Relaxed structures from a DFT study of one Ar atom in amorphous SiOCN with 11% H (modelled as Si40O40N18C10H14)

They can include metastable forms, forms that only their symmetry keeps from distorting, and reference structures, such as a clean host or a free molecule. Many lattices were held, and may come from another functional. Learned potentials proposed many of the starting structures, and made any amorphous part.

A cell of the film (10 C, 14 H, 18 N, 40 O and 40 Si atoms), relaxed in r2SCAN+rVV10:
122
Lattice="11.2097 -0.1051 0.1623 -0.1026 11.5566 -0.0833 0.1609 -0.0828 11.475" pbc="T T T"
Si 4.417 4.352 0.148
H 6.249 1.81 0.176
Si 5.139 7.061 0.179
O -0.007 1.257 0.342
C 6.143 0.729 0.363
O 10.263 9.051 0.449
Si 0.531 9.827 0.441
Si 3.44 9.267 0.481
Si 8.213 7.205 0.598
N 1.827 8.712 0.611
C 6.681 6.16 0.735
Si 7.914 0.324 0.947
Si 4.335 0.572 0.953
H 0.314 3.711 1.034
O 4.484 8.192 1.125
O 8.803 1.673 1.306
O 3.819 10.619 1.32
H 1.665 8.131 1.435
Si 10.392 1.675 1.781
N 0.038 3.242 1.893
N 4.84 4.247 1.891
O 0.498 10.41 1.991
O 8.845 7.201 2.06
O 4.06 1.69 2.168
O 7.778 10.93 2.196
Si 6.144 5.348 2.287
N 7.617 4.634 2.84
Si 4.485 3.019 3.1
Si 8.747 5.946 3.074
N 10.483 0.732 3.2
O 10.162 5.247 3.16
O 5.79 6.469 3.447
Si 11.176 4.039 3.469
Si 10.872 10.7 3.482
O 6.873 8.903 3.566
Si 7.896 10.16 3.614
O 5.938 2.793 3.838
O 8.386 2.063 3.941
O 1.139 5.059 3.939
H 0.767 7.956 3.888
N 9.542 9.621 3.877
Si 7.439 3.375 4.002
Si 6.678 7.504 4.365
Si 9.848 1.628 4.488
H 2.364 3.005 4.524
O 10.74 2.978 4.63
C 8.424 6.861 4.58
C 3.402 3.301 4.73
O 0.562 10.923 4.729
C 0.272 7.715 4.839
Si 9.676 8.218 4.936
O 7.415 11.035 4.926
H 3.805 2.44 5.297
Si 0.598 5.921 5.268
N 7.883 4.052 5.506
H 0.758 8.36 5.587
O 5.879 7.806 5.739
Si 8.698 5.552 5.787
N 9.791 0.63 5.871
O 4.103 5.973 6.01
Si 3.18 4.631 6.18
N 10.36 5.253 6.193
Si 8.199 0.199 6.305
O 1.738 5.432 6.317
Si 11.284 -0.105 6.377
O 9.165 8.661 6.436
O 7.399 1.581 6.649
O 0.818 1.298 6.834
Si 4.842 7.183 6.815
Si 7.769 3.144 6.953
O 7.937 6.125 7.067
O 0.047 10.439 7.32
O 8.249 10.814 7.534
O 3.333 3.847 7.641
O 4.114 8.435 7.553
H 3.245 11.329 7.589
Si 10.502 4.487 7.727
H 1.576 7.641 7.817
Si 8.62 9.247 7.839
N 9.191 3.387 7.909
N 6.562 3.881 7.933
O 0.558 3.655 7.977
O 5.502 6.359 8.025
Si 6.882 5.559 8.136
Si 0.61 2.057 8.277
O 7.18 8.727 8.441
N 3.15 10.87 8.487
C 1.635 8.315 8.678
Si 0.289 9.57 8.738
O 10.554 5.718 8.821
Si 3.272 9.186 8.752
O 4.768 2.113 9.003
Si 3.315 2.914 9.009
N 2.07 1.717 9.072
C 9.796 8.702 9.196
Si 6.16 2.884 9.268
O 7.51 1.932 9.435
N 10.418 1.541 9.461
Si 9.017 2.617 9.471
C 7.751 6.186 9.575
Si 9.54 6.731 9.572
H 1.491 7.698 9.578
Si 2.492 0.215 9.842
Si 7.033 7.862 9.801
O 5.508 7.713 10.23
C 0.766 10.758 10.209
O 3.721 9.384 10.341
N 6.001 3.903 10.644
Si 10.68 0.34 10.697
H 6.269 0.215 10.822
C 3.097 3.601 10.758
N 8.81 3.779 10.762
H 2.398 4.449 10.765
Si 7.419 4.882 10.867
Si 9.262 9.427 10.851
O 3.446 0.662 11.137
H 9.662 4.256 11.056
N 9.056 11.123 11.07
H 2.6 2.764 11.249
O 9.684 6.515 11.213
N 7.857 8.532 11.226
O 4.182 5.848 11.454

A cell of the film (10 C, 14 H, 18 N, 40 O and 40 Si atoms), relaxed in r2SCAN+rVV10:
122
Lattice="11.5978 0.2171 0.1081 0.2184 11.4868 0.0479 0.108 0.0469 11.7764" pbc="T T T"
O 9.176 3.057 0.122
Si 4.699 10.038 0.147
Si 2.886 4.261 0.175
Si 7.198 6.719 0.243
N 6.406 10.636 0.16
O 1.509 5.125 0.38
Si 4.393 6.964 0.364
O 4.779 1.913 0.68
N 8.318 5.531 0.767
O 11.506 2.356 0.93
Si 6.09 2.782 1.068
O 5.855 6.909 1.162
O 3.054 7.162 1.205
O 7.148 1.562 1.376
Si 0.532 5.573 1.622
O 4.054 9.757 1.619
Si 7.111 11.438 1.59
O 3.2 3.731 1.678
O 11.716 7.373 1.77
N 10.841 4.678 2.017
O 8.61 10.888 2.062
Si 9.17 5.105 2.184
O 5.796 3.833 2.298
Si 11.368 3.069 2.432
O 8.386 3.795 2.779
Si 2.779 6.875 2.766
O 10.832 9.461 2.855
O 6.123 11.243 2.876
Si 0.366 8.098 3.007
O 1.23 2.792 3.056
Si 2.42 3.922 3.082
C 1.601 5.516 3.095
O 8.163 8.598 3.053
Si 9.247 9.831 3.117
N 2.102 8.434 3.218
Si 3.518 9.52 3.166
O 4.62 1.951 3.33
O 9.243 6.315 3.254
O 4.247 6.431 3.28
H 2.475 0.384 3.427
O 10.356 2.44 3.549
H 5.864 9.204 3.519
Si 5.074 3.451 3.718
Si 4.842 0.463 3.867
Si 8.226 7.286 4.034
C 3.378 11.165 3.961
Si 8.886 2.975 4.104
C 5.026 8.844 4.123
N 3.585 4.063 4.332
N 6.838 6.356 4.438
Si 5.237 7.06 4.408
H 7.99 0.65 4.471
O 11.638 7.437 4.508
Si 0.777 5.764 4.697
O 9.363 10.331 4.682
C 8.127 1.57 5.035
N 6.144 3.582 5.046
H 3.064 11.048 5.006
H 5.096 9.374 5.084
O 5.522 0.737 5.332
N 8.747 4.253 5.301
O 11.385 4.79 5.325
O 8.833 7.917 5.39
Si 7.168 4.945 5.516
Si 3.494 5.091 5.745
H 8.924 1.341 5.76
Si 6.483 1.999 5.796
O 1.976 5.708 5.823
N 4.527 6.482 5.862
Si 9.379 9.334 5.977
Si 10.071 4.615 6.276
H 11.792 8.712 6.401
O 9.76 6.06 6.873
O 6.489 8.121 6.921
O 3.986 4.183 7.009
C 10.875 8.842 6.977
O 8.316 9.925 7.085
Si 5.531 6.822 7.201
N 6.1 2.338 7.441
O 10.154 3.457 7.446
C 6.701 5.36 7.354
Si 5.47 3.958 7.698
Si 10.311 7.258 7.83
H 11.057 9.58 7.77
Si 7.535 8.808 7.987
O 4.728 7.304 8.554
N 11.452 6.361 8.79
C 8.745 7.628 8.773
Si 6.644 1.649 8.937
Si 9.495 3.208 8.941
Si 7.808 5.968 8.906
H 0.777 6.533 8.861
O 8.069 2.446 9.076
H 11.557 2.156 9.326
O 5.115 4.141 9.259
O 7.358 11.636 9.256
N 6.589 9.252 9.37
C 9.035 4.832 9.727
Si 5.591 7.923 9.828
H 9.761 10.617 9.755
O 5.344 1.706 9.91
N 10.701 2.308 9.856
H 2.75 3.108 9.951
Si 10.609 5.752 10.173
C 6.595 6.373 10.316
Si 7.371 10.45 10.386
Si 9.207 8.24 10.536
Si 5.599 4.864 10.612
C 9.236 10.088 10.555
N 3.005 2.886 10.915
O 11.338 4.577 11.03
O 10.357 7.154 11.021
Si 4.193 1.585 11.053
H 2.925 11.216 11.07
N 4.671 8.467 11.16
N 3.922 11.399 11.174
Si 10.84 3.044 11.408
Si 8.302 4.291 11.381
N 6.663 3.775 11.474
N 4.223 5.424 11.453
H 9.609 10.448 11.521
O 8.099 8.152 11.768

A cell of the film with one added Ar (1 Ar, 10 C, 14 H, 18 N, 40 O and 40 Si atoms), relaxed in r2SCAN+rVV10:
123
Lattice="11.5978 0.2171 0.1081 0.2184 11.4868 0.0479 0.108 0.0469 11.7764" pbc="T T T"
O 9.183 3.07 0.134
Si 4.695 10.043 0.149
Si 2.886 4.266 0.179
N 6.403 10.642 0.163
Si 7.194 6.726 0.251
O 1.508 5.124 0.391
Si 4.388 6.97 0.365
O 4.778 1.913 0.683
N 8.311 5.538 0.781
O 11.508 2.359 0.932
Si 6.088 2.783 1.072
O 5.849 6.914 1.167
O 3.053 7.168 1.209
O 7.148 1.565 1.379
Si 0.532 5.578 1.628
O 4.05 9.765 1.622
Si 7.11 11.441 1.592
O 3.207 3.738 1.683
O 11.714 7.377 1.779
N 10.84 4.684 2.016
O 8.608 10.89 2.06
Si 9.169 5.112 2.192
O 5.797 3.831 2.305
Si 11.368 3.074 2.432
O 8.386 3.804 2.791
Si 2.78 6.88 2.77
O 10.83 9.462 2.868
O 6.123 11.249 2.881
Si 0.365 8.1 3.017
O 1.232 2.796 3.053
Si 2.422 3.925 3.084
C 1.605 5.519 3.1
O 8.163 8.599 3.051
Si 9.243 9.835 3.118
N 2.101 8.437 3.226
Si 3.517 9.524 3.169
O 4.613 1.954 3.34
O 9.246 6.319 3.267
O 4.247 6.433 3.285
H 2.471 0.386 3.448
H 5.864 9.201 3.512
O 10.357 2.448 3.552
Si 5.072 3.454 3.725
Si 4.842 0.466 3.873
Si 8.226 7.293 4.04
C 3.379 11.165 3.973
Si 8.89 2.983 4.113
C 5.028 8.847 4.122
N 3.582 4.067 4.339
N 6.837 6.361 4.443
Si 5.237 7.064 4.411
H 7.998 0.661 4.483
O 11.639 7.432 4.515
Si 0.777 5.759 4.696
O 9.347 10.344 4.68
C 8.131 1.581 5.047
H 3.071 11.038 5.018
N 6.145 3.588 5.052
H 5.105 9.381 5.08
O 5.526 0.74 5.337
N 8.749 4.264 5.314
O 11.398 4.763 5.307
O 8.822 7.932 5.396
Si 7.167 4.952 5.522
Si 3.494 5.096 5.75
H 8.925 1.353 5.775
Si 6.483 2.005 5.802
O 1.964 5.696 5.844
N 4.525 6.488 5.867
Si 9.373 9.351 5.978
Si 10.083 4.631 6.268
H 11.787 8.738 6.396
O 9.857 6.103 6.83
O 6.492 8.124 6.926
O 3.986 4.194 7.017
C 10.871 8.875 6.973
O 8.31 9.936 7.09
Si 5.532 6.827 7.206
N 6.092 2.342 7.444
C 6.705 5.365 7.36
O 10.173 3.496 7.463
Ar 2.408 1.261 7.631
Si 5.472 3.964 7.704
Si 10.331 7.292 7.842
H 11.061 9.616 7.761
Si 7.539 8.812 7.99
H 0.643 5.768 8.275
O 4.731 7.308 8.558
C 8.756 7.63 8.775
Si 6.641 1.654 8.939
Si 9.494 3.218 8.948
Si 7.813 5.97 8.92
N 11.469 6.45 8.857
O 8.068 2.452 9.06
H 11.538 2.113 9.33
O 5.117 4.147 9.264
O 7.356 11.642 9.263
N 6.594 9.253 9.374
C 9.034 4.832 9.746
Si 5.59 7.928 9.832
H 9.761 10.618 9.759
O 5.343 1.713 9.913
N 10.69 2.301 9.86
H 2.731 3.104 9.962
Si 10.624 5.761 10.181
C 6.596 6.378 10.322
Si 7.37 10.455 10.391
Si 9.2 8.246 10.543
Si 5.599 4.868 10.618
C 9.233 10.093 10.559
N 3.002 2.89 10.923
O 11.36 4.567 11.007
O 10.331 7.147 11.024
H 2.927 11.215 11.049
Si 4.19 1.589 11.055
N 4.671 8.473 11.163
N 3.92 11.402 11.172
Si 10.843 3.045 11.407
Si 8.301 4.298 11.393
N 6.662 3.779 11.481
N 4.221 5.429 11.456
H 9.609 10.452 11.525
O 8.089 8.161 11.772

A cell of the film with one added Ar (1 Ar, 10 C, 14 H, 18 N, 40 O and 40 Si atoms), relaxed in r2SCAN+rVV10:
123
Lattice="11.5978 0.2171 0.1081 0.2184 11.4868 0.0479 0.108 0.0469 11.7764" pbc="T T T"
O 9.182 3.069 0.13
Si 4.697 10.043 0.146
Si 2.887 4.268 0.173
Si 7.195 6.725 0.247
N 6.405 10.642 0.158
O 1.508 5.126 0.385
Si 4.39 6.971 0.361
O 4.78 1.913 0.683
N 8.311 5.536 0.777
O 11.508 2.357 0.928
Si 6.09 2.784 1.069
O 5.85 6.911 1.164
O 3.053 7.168 1.204
O 7.151 1.566 1.375
Si 0.533 5.577 1.623
O 4.052 9.763 1.618
Si 7.112 11.442 1.587
O 3.208 3.739 1.676
O 11.713 7.375 1.775
N 10.841 4.683 2.012
O 8.61 10.891 2.056
Si 9.171 5.112 2.188
O 5.8 3.833 2.301
Si 11.369 3.073 2.428
O 8.388 3.803 2.788
Si 2.781 6.881 2.765
O 10.831 9.462 2.863
O 6.125 11.248 2.874
O 1.234 2.797 3.047
Si 0.365 8.1 3.012
O 8.163 8.6 3.048
Si 2.424 3.925 3.078
C 1.607 5.52 3.095
Si 9.245 9.835 3.114
N 2.101 8.438 3.219
Si 3.517 9.525 3.165
O 4.617 1.955 3.335
O 9.246 6.32 3.261
O 4.247 6.435 3.281
H 2.477 0.388 3.431
O 10.359 2.448 3.549
H 5.864 9.206 3.516
Si 5.075 3.454 3.721
Si 4.844 0.466 3.867
Si 8.226 7.293 4.036
C 3.38 11.168 3.963
Si 8.892 2.984 4.11
C 5.026 8.848 4.122
N 3.585 4.068 4.333
N 6.838 6.361 4.439
Si 5.237 7.065 4.409
H 8.002 0.662 4.478
O 11.641 7.432 4.511
Si 0.778 5.758 4.691
O 9.35 10.343 4.676
C 8.134 1.582 5.044
N 6.147 3.588 5.048
H 3.067 11.05 5.008
H 5.098 9.38 5.081
O 5.531 0.738 5.329
N 8.751 4.266 5.31
O 11.399 4.761 5.301
O 8.825 7.931 5.392
Si 7.168 4.952 5.518
Si 3.494 5.093 5.746
H 8.928 1.352 5.771
Si 6.485 2.004 5.797
O 1.964 5.695 5.839
N 4.525 6.485 5.863
Si 9.375 9.35 5.974
Si 10.085 4.632 6.264
H 11.791 8.74 6.399
O 9.865 6.105 6.826
O 6.492 8.122 6.922
O 3.985 4.189 7.012
C 10.872 8.876 6.972
O 8.31 9.935 7.085
Si 5.532 6.825 7.203
N 6.092 2.34 7.44
C 6.705 5.364 7.356
O 10.173 3.497 7.459
Si 5.471 3.962 7.699
Si 10.333 7.292 7.84
H 11.059 9.618 7.76
Si 7.539 8.811 7.985
H 0.642 5.766 8.274
O 4.731 7.307 8.555
C 8.756 7.629 8.771
Si 6.642 1.653 8.934
Si 9.493 3.217 8.943
Si 7.813 5.968 8.916
N 11.471 6.452 8.858
O 8.068 2.451 9.054
H 11.535 2.108 9.328
O 5.117 4.147 9.259
O 7.358 11.641 9.257
N 6.595 9.252 9.369
C 9.034 4.831 9.742
Si 5.593 7.927 9.828
H 9.765 10.613 9.755
O 5.347 1.715 9.912
N 10.687 2.3 9.856
H 2.755 3.111 9.952
Si 10.622 5.758 10.178
C 6.597 6.378 10.318
Si 7.371 10.454 10.386
Si 9.198 8.244 10.539
Si 5.6 4.868 10.613
C 9.233 10.091 10.555
Ar 1.202 9.122 10.84
N 3.008 2.891 10.917
O 11.359 4.565 11.004
O 10.326 7.144 11.022
Si 4.195 1.589 11.054
H 2.93 11.219 11.053
N 4.677 8.473 11.16
N 3.924 11.405 11.17
Si 10.841 3.043 11.404
Si 8.3 4.297 11.389
N 4.222 5.431 11.449
N 6.662 3.778 11.477
H 9.611 10.449 11.521
O 8.088 8.161 11.769

A cell of the film with one added Ar (1 Ar, 10 C, 14 H, 18 N, 40 O and 40 Si atoms), relaxed in r2SCAN+rVV10:
123
Lattice="11.5978 0.2171 0.1081 0.2184 11.4868 0.0479 0.108 0.0469 11.7764" pbc="T T T"
O 9.18 3.069 0.135
Si 2.884 4.265 0.179
Si 4.698 10.038 0.155
N 6.405 10.64 0.164
Si 7.192 6.725 0.252
O 1.505 5.121 0.391
Si 4.385 6.969 0.365
O 4.78 1.913 0.687
N 8.309 5.536 0.781
O 11.505 2.359 0.932
Si 6.089 2.784 1.074
O 5.847 6.912 1.167
O 3.049 7.163 1.209
O 7.149 1.566 1.381
Si 0.531 5.578 1.629
O 4.061 9.748 1.628
Si 7.111 11.441 1.591
O 3.206 3.736 1.682
O 11.712 7.376 1.779
N 10.838 4.684 2.017
O 8.609 10.89 2.061
Si 9.167 5.113 2.192
O 5.799 3.837 2.304
Si 11.366 3.074 2.432
O 8.385 3.804 2.792
Si 2.778 6.881 2.771
O 10.826 9.459 2.872
O 6.122 11.247 2.877
Si 0.362 8.098 3.019
O 1.231 2.797 3.052
Si 2.421 3.925 3.083
C 1.604 5.519 3.1
O 8.156 8.601 3.054
Si 9.24 9.835 3.12
N 2.098 8.437 3.226
Si 3.514 9.524 3.173
O 4.62 1.959 3.334
O 9.241 6.321 3.266
O 4.245 6.441 3.288
H 2.485 0.393 3.378
O 10.355 2.448 3.553
H 5.858 9.228 3.559
Si 5.074 3.458 3.723
Si 4.84 0.469 3.865
C 3.371 11.179 3.944
Si 8.221 7.294 4.041
Si 8.888 2.984 4.114
C 5.014 8.854 4.147
N 3.583 4.068 4.337
N 6.832 6.363 4.446
Si 5.232 7.068 4.418
H 7.995 0.662 4.479
O 11.638 7.43 4.516
Si 0.775 5.756 4.696
O 9.344 10.344 4.682
C 8.128 1.581 5.046
H 3.031 11.088 4.982
N 6.143 3.588 5.053
H 5.064 9.375 5.113
O 5.524 0.739 5.329
N 8.746 4.265 5.314
O 11.396 4.759 5.305
O 8.82 7.932 5.397
Si 7.164 4.952 5.523
H 8.922 1.35 5.773
Si 6.479 2.003 5.8
Si 3.491 5.091 5.752
O 1.961 5.691 5.845
N 4.521 6.483 5.871
Si 9.37 9.35 5.979
Si 10.081 4.63 6.268
H 11.786 8.74 6.399
O 9.861 6.104 6.828
O 6.487 8.121 6.93
O 3.981 4.185 7.017
C 10.869 8.875 6.974
O 8.306 9.934 7.091
Si 5.528 6.823 7.209
N 6.087 2.336 7.443
C 6.702 5.362 7.362
O 10.167 3.496 7.463
Si 5.468 3.959 7.703
Ar 3.841 10.645 7.702
Si 10.331 7.291 7.842
H 11.057 9.617 7.762
Si 7.537 8.809 7.992
H 0.643 5.768 8.277
O 4.728 7.305 8.562
C 8.755 7.627 8.775
Si 6.636 1.65 8.938
Si 9.488 3.216 8.948
Si 7.811 5.967 8.921
N 11.468 6.45 8.858
O 8.062 2.45 9.06
H 11.531 2.112 9.33
O 5.116 4.142 9.264
O 7.352 11.638 9.262
N 6.595 9.248 9.377
C 9.032 4.831 9.747
Si 5.59 7.925 9.834
H 9.761 10.615 9.759
O 5.337 1.707 9.913
N 10.683 2.299 9.86
H 2.751 3.107 9.958
Si 10.622 5.759 10.181
C 6.594 6.376 10.323
Si 7.37 10.452 10.392
Si 9.198 8.243 10.543
Si 5.598 4.866 10.618
C 9.233 10.091 10.559
N 3.003 2.887 10.923
O 11.358 4.565 11.006
O 10.329 7.145 11.025
Si 4.19 1.586 11.062
H 2.925 11.212 11.069
N 4.67 8.471 11.163
N 3.919 11.401 11.19
Si 10.839 3.044 11.407
Si 8.298 4.297 11.393
N 6.66 3.776 11.48
N 4.219 5.428 11.454
H 9.609 10.449 11.525
O 8.087 8.159 11.773

A cell of the film with one added Ar (1 Ar, 10 C, 14 H, 18 N, 40 O and 40 Si atoms), relaxed in r2SCAN+rVV10:
123
Lattice="11.5978 0.2171 0.1081 0.2184 11.4868 0.0479 0.108 0.0469 11.7764" pbc="T T T"
O 9.177 3.059 0.122
Si 4.699 10.038 0.147
Si 2.885 4.261 0.175
Si 7.197 6.72 0.243
N 6.407 10.636 0.16
O 1.508 5.126 0.382
Si 4.392 6.965 0.363
O 4.779 1.912 0.678
N 8.318 5.532 0.768
O 11.507 2.358 0.929
Si 6.09 2.781 1.067
O 5.854 6.909 1.162
O 3.054 7.163 1.207
O 7.149 1.562 1.375
Si 0.532 5.575 1.624
O 4.054 9.759 1.619
Si 7.114 11.437 1.59
O 3.198 3.729 1.678
O 11.717 7.375 1.774
N 10.841 4.68 2.017
O 8.613 10.89 2.061
Si 9.17 5.107 2.184
O 5.795 3.831 2.298
Si 11.367 3.07 2.43
O 8.385 3.798 2.779
Si 2.78 6.875 2.768
O 10.835 9.463 2.861
O 6.127 11.242 2.878
Si 0.367 8.099 3.012
O 1.228 2.792 3.058
Si 2.419 3.921 3.083
C 1.602 5.516 3.097
O 8.165 8.601 3.054
Si 9.249 9.834 3.119
N 2.104 8.433 3.221
Si 3.52 9.519 3.166
O 4.621 1.948 3.33
O 9.244 6.318 3.254
O 4.248 6.428 3.281
H 2.473 0.382 3.448
O 10.353 2.441 3.545
H 5.866 9.201 3.517
Si 5.073 3.449 3.719
Si 4.846 0.461 3.869
Si 8.227 7.289 4.035
C 3.383 11.16 3.969
Si 8.885 2.977 4.103
C 5.028 8.842 4.122
N 3.584 4.061 4.332
N 6.84 6.358 4.438
Si 5.239 7.059 4.407
H 7.989 0.653 4.468
O 11.64 7.437 4.511
Si 0.778 5.763 4.699
O 9.363 10.336 4.684
C 8.126 1.572 5.034
N 6.144 3.583 5.046
H 3.081 11.034 5.015
H 5.1 9.373 5.082
O 5.524 0.736 5.334
N 8.748 4.255 5.301
O 11.387 4.788 5.327
O 8.834 7.921 5.391
Si 7.168 4.946 5.516
Si 3.495 5.089 5.745
H 8.921 1.341 5.759
Si 6.484 2.001 5.796
O 1.978 5.706 5.825
N 4.528 6.48 5.862
Ar 0.259 0.619 6.048
Si 9.38 9.338 5.979
Si 10.071 4.618 6.276
H 11.794 8.719 6.405
O 9.762 6.065 6.87
O 6.489 8.122 6.921
O 3.987 4.181 7.008
C 10.875 8.845 6.98
O 8.315 9.927 7.086
Si 5.531 6.822 7.2
N 6.101 2.339 7.441
O 10.149 3.463 7.448
C 6.701 5.361 7.355
Si 5.471 3.959 7.698
Si 10.312 7.26 7.83
H 11.056 9.583 7.774
Si 7.535 8.809 7.987
O 4.728 7.305 8.554
N 11.451 6.362 8.791
C 8.745 7.629 8.773
Si 6.643 1.649 8.937
Si 9.493 3.21 8.942
Si 7.807 5.968 8.907
H 0.779 6.529 8.861
O 8.067 2.447 9.079
H 11.553 2.152 9.322
O 5.115 4.142 9.259
O 7.358 11.636 9.257
N 6.588 9.252 9.37
C 9.034 4.833 9.729
Si 5.59 7.924 9.828
H 9.761 10.617 9.755
O 5.342 1.707 9.908
N 10.699 2.308 9.855
H 2.747 3.108 9.952
Si 10.609 5.753 10.173
C 6.593 6.374 10.316
Si 7.371 10.45 10.386
Si 9.207 8.241 10.536
Si 5.598 4.864 10.613
C 9.236 10.089 10.555
N 3.003 2.886 10.915
O 11.339 4.577 11.029
O 10.356 7.154 11.022
Si 4.191 1.586 11.052
H 2.925 11.215 11.067
N 4.67 8.467 11.16
N 3.921 11.399 11.173
Si 10.84 3.045 11.406
Si 8.301 4.292 11.382
N 6.662 3.776 11.474
N 4.22 5.425 11.452
H 9.609 10.449 11.521
O 8.098 8.152 11.767

A cell of the film with one added Ar (1 Ar, 10 C, 14 H, 18 N, 40 O and 40 Si atoms), relaxed in r2SCAN+rVV10:
123
Lattice="11.5978 0.2171 0.1081 0.2184 11.4868 0.0479 0.108 0.0469 11.7764" pbc="T T T"
O 9.169 3.074 0.153
Si 2.879 4.282 0.204
Si 4.693 10.058 0.178
N 6.401 10.655 0.192
Si 7.191 6.735 0.275
O 1.502 5.147 0.411
Si 4.387 6.983 0.394
O 4.773 1.932 0.711
N 8.31 5.546 0.8
O 11.498 2.372 0.964
Si 6.085 2.8 1.098
O 5.848 6.924 1.195
O 3.049 7.181 1.236
O 7.143 1.581 1.406
O 4.045 9.778 1.649
Si 7.107 11.456 1.621
O 3.194 3.752 1.707
Si 0.526 5.591 1.656
O 11.707 7.389 1.805
N 10.836 4.696 2.05
O 8.605 10.908 2.095
Si 9.165 5.123 2.216
O 5.793 3.85 2.328
Si 11.363 3.087 2.465
O 8.382 3.814 2.814
Si 2.774 6.895 2.798
O 10.826 9.478 2.884
O 6.119 11.262 2.908
Si 0.36 8.117 3.041
O 1.227 2.812 3.086
Si 2.416 3.942 3.112
C 1.597 5.535 3.127
O 8.157 8.619 3.089
N 2.096 8.454 3.248
Si 3.512 9.54 3.196
Si 9.243 9.851 3.151
O 9.237 6.335 3.283
O 4.242 6.451 3.312
O 4.615 1.969 3.361
H 2.471 0.403 3.46
O 10.353 2.462 3.585
H 5.859 9.224 3.551
Si 5.07 3.469 3.749
Si 4.838 0.482 3.899
C 3.374 11.184 3.994
Si 8.883 2.995 4.139
Si 8.223 7.306 4.067
C 5.02 8.864 4.154
N 3.581 4.083 4.361
Si 5.233 7.08 4.439
H 7.989 0.671 4.503
N 6.834 6.377 4.471
O 11.634 7.457 4.542
Si 0.773 5.783 4.729
O 9.363 10.349 4.716
H 3.06 11.067 5.039
C 8.124 1.59 5.069
N 6.142 3.601 5.077
H 5.09 9.394 5.114
N 8.744 4.274 5.336
O 5.52 0.756 5.363
O 11.382 4.809 5.357
O 8.834 7.934 5.423
Si 7.164 4.965 5.549
H 8.92 1.36 5.795
Si 6.48 2.019 5.827
Si 3.49 5.109 5.775
O 1.973 5.727 5.854
N 4.523 6.5 5.894
Si 9.378 9.352 6.011
Si 10.069 4.635 6.31
H 11.792 8.732 6.441
O 9.764 6.079 6.91
O 3.982 4.2 7.037
O 6.486 8.139 6.952
C 10.873 8.862 7.014
O 8.313 9.942 7.117
Si 5.527 6.841 7.232
C 6.696 5.379 7.386
N 6.096 2.357 7.472
O 10.153 3.476 7.479
Si 5.465 3.977 7.729
H 11.054 9.6 7.809
Si 10.309 7.279 7.867
Si 7.531 8.826 8.019
O 4.724 7.323 8.586
N 11.449 6.388 8.833
C 8.74 7.646 8.807
Si 7.803 5.985 8.938
H 0.774 6.56 8.908
Si 6.64 1.667 8.967
Si 9.492 3.225 8.972
O 8.066 2.463 9.104
O 5.108 4.161 9.289
O 7.353 11.654 9.288
H 11.551 2.168 9.36
N 6.584 9.27 9.401
C 9.03 4.848 9.758
H 9.758 10.631 9.79
O 5.341 1.728 9.941
N 10.695 2.324 9.889
Si 5.586 7.942 9.859
H 2.744 3.127 9.981
Si 10.602 5.769 10.209
C 6.589 6.391 10.347
Si 7.365 10.469 10.418
Si 5.592 4.883 10.642
Si 9.196 8.256 10.571
C 9.228 10.105 10.589
N 2.999 2.906 10.945
Ar 1.176 9.173 10.977
Si 4.188 1.606 11.082
O 11.331 4.592 11.063
O 10.341 7.165 11.061
H 2.924 11.237 11.091
N 4.668 8.486 11.192
N 3.919 11.42 11.202
Si 10.833 3.06 11.441
Si 8.296 4.308 11.412
N 6.656 3.794 11.503
N 4.215 5.445 11.48
H 9.601 10.465 11.556
O 8.088 8.17 11.802
